Relaxed structures: I-42d ZnGeP2(110) on R-3m NaHoS2(10-14)

3 cells of ZnGeP2(110) on 4 of NaHoS2(10-14), with [1-10] along [1-210]; the film is strained by +2.4% and −0.5% in the plane and −0.1% along its normal. The learned potential PET-MAD placed the film on the substrate, for up to three pairs of terminations. DFT then relaxed up to 6 Å on each side of the interface, with the rest of the substrate held and the rest of the film rigid, and the same atoms of each slab alone.

The interface (36 Ge, 28 Ho, 28 Na, 72 P, 56 S and 36 Zn atoms), relaxed in r2SCAN+rVV10:
256
Lattice="-7.8649 0 0 -3.9324 -15.9405 0 0 0 56" pbc="T T F"
S -9.828 -9.564 7.429
S -5.896 -9.564 7.429
S -5.896 -1.593 7.429
S -1.964 -1.593 7.429
S -9.831 -13.827 7.636
S -5.898 -13.827 7.636
Na -7.862 -11.645 7.556
Na -3.929 -11.645 7.556
S -5.898 -5.857 7.636
S -1.966 -5.857 7.636
Na -7.862 -3.675 7.556
Na -3.929 -3.675 7.556
Ho -7.863 -15.757 7.72
Ho -3.931 -15.757 7.72
Ho -7.863 -7.787 7.72
Ho -3.931 -7.787 7.72
S -7.865 -15.596 10.365
S -3.932 -15.596 10.365
Ho -9.831 -13.674 10.367
Ho -5.899 -13.674 10.367
Na -9.832 -9.728 10.356
Na -5.9 -9.728 10.356
S -7.865 -7.625 10.365
S -3.932 -7.625 10.365
Ho -5.899 -5.703 10.367
Ho -1.966 -5.703 10.367
Na -5.9 -1.757 10.356
Na -1.968 -1.757 10.356
S -7.866 -11.797 10.457
S -3.934 -11.797 10.457
S -7.866 -3.827 10.457
S -3.934 -3.827 10.457
S -9.831 -13.63 13.131
S -5.899 -13.63 13.131
S -5.899 -5.66 13.131
S -1.966 -5.66 13.131
Na -7.865 -15.731 13.206
Na -3.932 -15.731 13.206
Ho -7.865 -11.746 13.206
Ho -3.932 -11.746 13.206
Na -7.865 -7.761 13.206
Na -3.932 -7.761 13.206
Ho -7.865 -3.776 13.206
Ho -3.932 -3.776 13.206
S -9.831 -9.862 13.281
S -5.899 -9.862 13.281
S -5.899 -1.892 13.281
S -1.966 -1.892 13.281
S -7.865 -11.69 15.93
S -3.932 -11.69 15.93
S -7.865 -3.72 15.93
S -3.932 -3.72 15.93
Na -9.831 -13.791 16.005
Na -5.899 -13.791 16.005
Ho -9.831 -9.806 16.005
Ho -5.899 -9.806 16.005
Na -5.899 -5.821 16.005
Na -1.966 -5.821 16.005
Ho -5.899 -1.836 16.005
Ho -1.966 -1.836 16.005
S -7.865 -15.892 16.08
S -3.932 -15.892 16.08
S -7.865 -7.922 16.08
S -3.932 -7.922 16.08
S -9.831 -9.75 18.729
S -5.899 -9.75 18.729
S -5.899 -1.78 18.729
S -1.966 -1.78 18.729
Ho -7.865 -15.836 18.804
Ho -3.932 -15.836 18.804
Na -7.865 -11.851 18.804
Na -3.932 -11.851 18.804
Ho -7.865 -7.866 18.804
Ho -3.932 -7.866 18.804
Na -7.865 -3.881 18.804
Na -3.932 -3.881 18.804
S -9.831 -13.952 18.879
S -5.899 -13.952 18.879
S -5.899 -5.981 18.879
S -1.966 -5.981 18.879
S -7.871 -15.783 21.479
S -3.924 -15.786 21.475
Na -5.902 -9.957 21.526
Ho -9.826 -13.911 21.572
Ho -5.9 -13.903 21.568
S -7.87 -7.822 21.59
S -3.926 -7.818 21.577
Na -5.893 -1.897 21.584
Na -1.972 -1.919 21.58
S -7.858 -12.001 21.727
S -3.937 -11.993 21.735
Na -9.824 -9.97 21.654
Ho -5.904 -5.914 21.693
Ho -1.96 -5.898 21.654
S -7.845 -4.028 21.716
S -3.952 -4.04 21.737
S -9.839 -14.056 24.22
S -5.884 -14.012 24.175
S -1.994 -2.036 24.349
Na -0.068 -0.03 24.325
Na -7.794 -15.934 24.359
Ho -3.897 -12.242 24.444
Na -3.81 -8.161 24.369
S -5.912 -5.756 24.443
S -1.948 -5.774 24.421
Ho -7.891 -12.229 24.468
Na -7.923 -8.174 24.46
Ho -7.901 -3.86 24.454
Ho -3.897 -3.892 24.457
S -5.868 -1.882 24.623
S -9.836 -10.415 24.898
S -5.885 -10.487 25.247
P -7.862 -13.045 27.068
Zn -9.768 -11.62 27.142
P -3.957 -7.853 27.052
P -7.897 -2.924 27.143
Ge -5.996 -1.691 27.088
P -3.972 -12.939 27.157
P -7.964 -7.773 27.201
P -3.946 -2.81 27.192
Ge -5.992 -11.734 27.264
Zn -1.909 -1.602 27.395
Zn -5.889 -6.65 27.462
Ge -2.124 -6.73 27.598
P -9.859 -15.838 28.762
Ge -3.913 -14.452 28.925
Zn -7.916 -14.44 28.936
P -5.904 -15.758 28.953
P -9.835 -10.36 29.113
P -5.912 -10.344 29.103
Ge -7.876 -9.093 29.111
Zn -3.94 -9.054 29.081
P -5.925 -5.125 29.206
P -2.005 -5.122 29.193
Ge -3.968 -3.878 29.224
Zn -7.889 -3.844 29.244
P -3.914 -13.149 30.912
Zn -5.915 -1.082 30.894
P -7.909 -13.14 30.955
Ge -9.849 -11.793 30.966
Zn -5.91 -11.811 30.975
P -7.854 -7.783 31.022
P -3.967 -7.772 31.045
P -7.901 -2.403 31.046
P -3.942 -2.409 31.01
Ge -1.988 -1.105 30.953
Ge -5.917 -6.5 31.053
Zn -1.967 -6.529 31.084
P -9.829 -15.744 32.932
P -5.935 -15.748 32.895
Ge -7.88 -14.435 32.911
Zn -3.951 -14.432 32.911
P -9.868 -10.435 32.895
P -5.896 -10.43 32.932
Zn -7.884 -9.118 32.911
Ge -3.947 -9.122 32.911
P -5.935 -5.121 32.895
P -1.964 -5.117 32.932
Ge -7.88 -3.808 32.911
Zn -3.951 -3.805 32.911
P -7.863 -13.088 34.812
P -3.969 -13.09 34.849
Zn -9.848 -11.775 34.834
Ge -5.916 -11.778 34.832
P -7.901 -7.777 34.849
P -3.931 -7.774 34.812
Zn -5.915 -6.462 34.834
Ge -1.983 -6.465 34.832
P -7.863 -2.461 34.812
P -3.969 -2.463 34.849
Ge -5.916 -1.151 34.832
Zn -1.983 -1.148 34.834
P -9.868 -15.748 36.734
Zn -7.884 -14.432 36.75
Ge -3.947 -14.435 36.75
P -5.935 -10.435 36.734
Ge -7.88 -9.122 36.75
Zn -3.951 -9.118 36.75
P -2.003 -5.121 36.734
Zn -7.884 -3.805 36.75
Ge -3.947 -3.808 36.75
P -5.896 -15.744 36.771
P -9.829 -10.43 36.771
P -5.896 -5.117 36.771
P -7.901 -13.09 38.688
P -3.931 -13.088 38.651
Ge -9.848 -11.778 38.67
Zn -5.915 -11.775 38.672
P -7.863 -7.774 38.651
P -3.969 -7.777 38.688
Ge -5.916 -6.465 38.67
Zn -1.983 -6.462 38.672
P -7.901 -2.463 38.688
P -3.931 -2.461 38.651
Ge -1.983 -1.151 38.67
Zn -5.915 -1.148 38.672
P -9.829 -15.744 40.609
P -5.935 -15.748 40.573
Ge -7.88 -14.435 40.589
Zn -3.951 -14.432 40.589
P -9.868 -10.435 40.573
P -5.896 -10.43 40.609
Zn -7.884 -9.118 40.589
Ge -3.947 -9.122 40.589
P -5.935 -5.121 40.573
P -1.964 -5.117 40.609
Ge -7.88 -3.808 40.589
Zn -3.951 -3.805 40.589
P -7.863 -13.088 42.49
P -3.969 -13.09 42.526
Zn -9.848 -11.775 42.511
Ge -5.916 -11.778 42.509
P -7.901 -7.777 42.526
P -3.931 -7.774 42.49
Zn -5.915 -6.462 42.511
Ge -1.983 -6.465 42.509
P -7.863 -2.461 42.49
P -3.969 -2.463 42.526
Ge -5.916 -1.151 42.509
Zn -1.983 -1.148 42.511
P -9.864 -15.755 44.428
P -5.891 -15.766 44.445
Zn -7.869 -14.442 44.414
Ge -3.953 -14.44 44.42
P -9.824 -10.453 44.445
P -5.932 -10.442 44.428
Ge -7.885 -9.126 44.42
Zn -3.937 -9.128 44.414
P -5.891 -5.139 44.445
P -2 -5.128 44.428
Zn -7.869 -3.815 44.414
Ge -3.953 -3.813 44.42
P -3.938 -13.093 46.318
P -7.87 -7.779 46.318
P -3.938 -2.466 46.318
P -7.867 -13.079 46.376
Ge -9.837 -11.803 46.373
P -3.935 -7.765 46.376
Ge -5.904 -6.489 46.373
P -7.867 -2.452 46.376
Ge -1.972 -1.176 46.373
Zn -5.894 -11.73 46.452
Zn -1.961 -6.416 46.452
Zn -5.894 -1.103 46.452
Ge -7.978 -14.826 47.871
Zn -3.865 -14.803 47.906
Zn -7.798 -9.489 47.906
Ge -4.046 -9.512 47.871
Ge -7.978 -4.199 47.871
Zn -3.865 -4.176 47.906
P -5.972 -15.896 48.354
P -9.905 -10.583 48.354
P -5.972 -5.269 48.354
P -9.786 -15.9 48.579
P -5.854 -10.587 48.579
P -1.922 -5.273 48.579

The strained slab of I-42d ZnGeP2(110) alone (36 Ge, 72 P and 36 Zn atoms), relaxed in r2SCAN+rVV10:
144
Lattice="-7.8649 0 0 -3.9324 -15.9405 0 0 0 35.84" pbc="T T F"
P -7.832 -2.643 7.05
P -7.832 -13.27 7.05
P -3.9 -7.957 7.05
P -4.011 -13.251 7.278
P -7.943 -7.937 7.278
P -4.011 -2.623 7.278
Zn -9.773 -12.176 7.749
Zn -5.84 -6.862 7.749
Zn -1.908 -1.548 7.749
Ge -6.029 -12.191 7.778
Ge -2.097 -6.877 7.778
Ge -6.029 -1.564 7.778
P -9.831 -15.745 9.245
Zn -7.847 -14.401 9.185
P -5.899 -10.432 9.245
Zn -3.915 -9.088 9.186
P -1.966 -5.118 9.245
Zn -7.847 -3.774 9.185
P -5.903 -15.766 9.313
Ge -3.945 -14.473 9.255
P -9.836 -10.453 9.313
Ge -7.877 -9.16 9.255
P -5.903 -5.139 9.313
Ge -3.944 -3.846 9.255
P -7.902 -13.109 11.198
P -3.926 -13.129 11.182
Ge -9.857 -11.802 11.216
Zn -5.896 -11.804 11.215
P -7.858 -7.815 11.182
P -3.97 -7.795 11.198
Ge -5.924 -6.488 11.216
Zn -1.963 -6.491 11.215
P -7.902 -2.482 11.198
P -3.926 -2.501 11.182
Zn -5.896 -1.177 11.215
Ge -1.992 -1.174 11.216
P -9.826 -15.759 13.141
P -5.933 -15.764 13.104
Ge -7.877 -14.451 13.12
Zn -3.949 -14.447 13.12
P -9.865 -10.45 13.104
P -5.894 -10.445 13.141
Zn -7.881 -9.133 13.12
Ge -3.945 -9.137 13.12
P -5.933 -5.137 13.104
P -1.961 -5.132 13.141
Ge -7.877 -3.824 13.12
Zn -3.949 -3.82 13.12
P -7.86 -13.103 15.021
Zn -9.845 -11.79 15.043
Ge -5.913 -11.794 15.041
P -3.928 -7.79 15.021
Zn -5.913 -6.477 15.043
Ge -1.98 -6.48 15.041
P -7.86 -2.476 15.021
Ge -5.913 -1.167 15.041
Zn -1.98 -1.163 15.043
P -3.966 -13.106 15.058
P -7.898 -7.792 15.058
P -3.966 -2.479 15.058
P -9.865 -15.764 16.943
P -5.933 -10.45 16.943
P -2 -5.137 16.943
P -5.894 -15.759 16.98
Ge -3.945 -14.451 16.959
Zn -7.881 -14.447 16.959
P -9.826 -10.445 16.98
Ge -7.877 -9.137 16.959
Zn -3.949 -9.133 16.959
P -5.894 -5.132 16.98
Zn -7.881 -3.82 16.959
Ge -3.945 -3.824 16.959
P -7.898 -13.106 18.897
P -3.928 -13.103 18.86
Ge -9.845 -11.794 18.88
Zn -5.913 -11.79 18.881
P -7.86 -7.79 18.86
P -3.966 -7.792 18.897
Ge -5.913 -6.48 18.88
Zn -1.98 -6.477 18.881
P -7.898 -2.479 18.897
P -3.928 -2.476 18.86
Zn -5.913 -1.163 18.881
Ge -1.98 -1.167 18.88
P -9.826 -15.759 20.819
P -5.933 -15.764 20.782
Ge -7.877 -14.451 20.798
Zn -3.949 -14.447 20.798
P -9.865 -10.45 20.782
P -5.894 -10.445 20.819
Zn -7.881 -9.133 20.798
Ge -3.945 -9.137 20.798
P -5.933 -5.137 20.782
P -1.961 -5.132 20.819
Ge -7.877 -3.824 20.798
Zn -3.949 -3.82 20.798
P -7.86 -13.103 22.699
P -3.966 -13.106 22.736
Zn -9.845 -11.79 22.72
Ge -5.913 -11.794 22.718
P -7.898 -7.792 22.736
P -3.928 -7.79 22.699
Zn -5.913 -6.477 22.72
Ge -1.98 -6.48 22.718
P -7.86 -2.476 22.699
P -3.966 -2.479 22.736
Ge -5.913 -1.167 22.718
Zn -1.98 -1.163 22.72
P -9.862 -15.771 24.637
Zn -7.867 -14.457 24.624
Ge -3.95 -14.455 24.629
P -5.929 -10.457 24.637
Ge -7.882 -9.142 24.629
Zn -3.934 -9.143 24.624
P -1.997 -5.144 24.637
Zn -7.867 -3.83 24.624
Ge -3.95 -3.828 24.629
P -5.889 -15.781 24.654
P -9.821 -10.468 24.654
P -5.889 -5.154 24.654
P -3.935 -13.108 26.527
P -7.867 -7.795 26.527
P -3.935 -2.481 26.527
P -7.864 -13.094 26.585
Ge -9.834 -11.818 26.582
P -3.932 -7.781 26.585
Ge -5.902 -6.505 26.582
P -7.864 -2.467 26.585
Ge -1.969 -1.191 26.582
Zn -5.891 -11.745 26.662
Zn -1.958 -6.432 26.662
Zn -5.891 -1.118 26.662
Ge -7.975 -14.841 28.08
Zn -3.862 -14.818 28.115
Zn -7.795 -9.505 28.115
Ge -4.043 -9.528 28.08
Ge -7.975 -4.214 28.08
Zn -3.863 -4.191 28.115
P -5.969 -15.912 28.564
P -9.902 -10.598 28.564
P -5.969 -5.285 28.564
P -9.784 -15.916 28.788
P -5.851 -10.602 28.788
P -1.919 -5.288 28.788
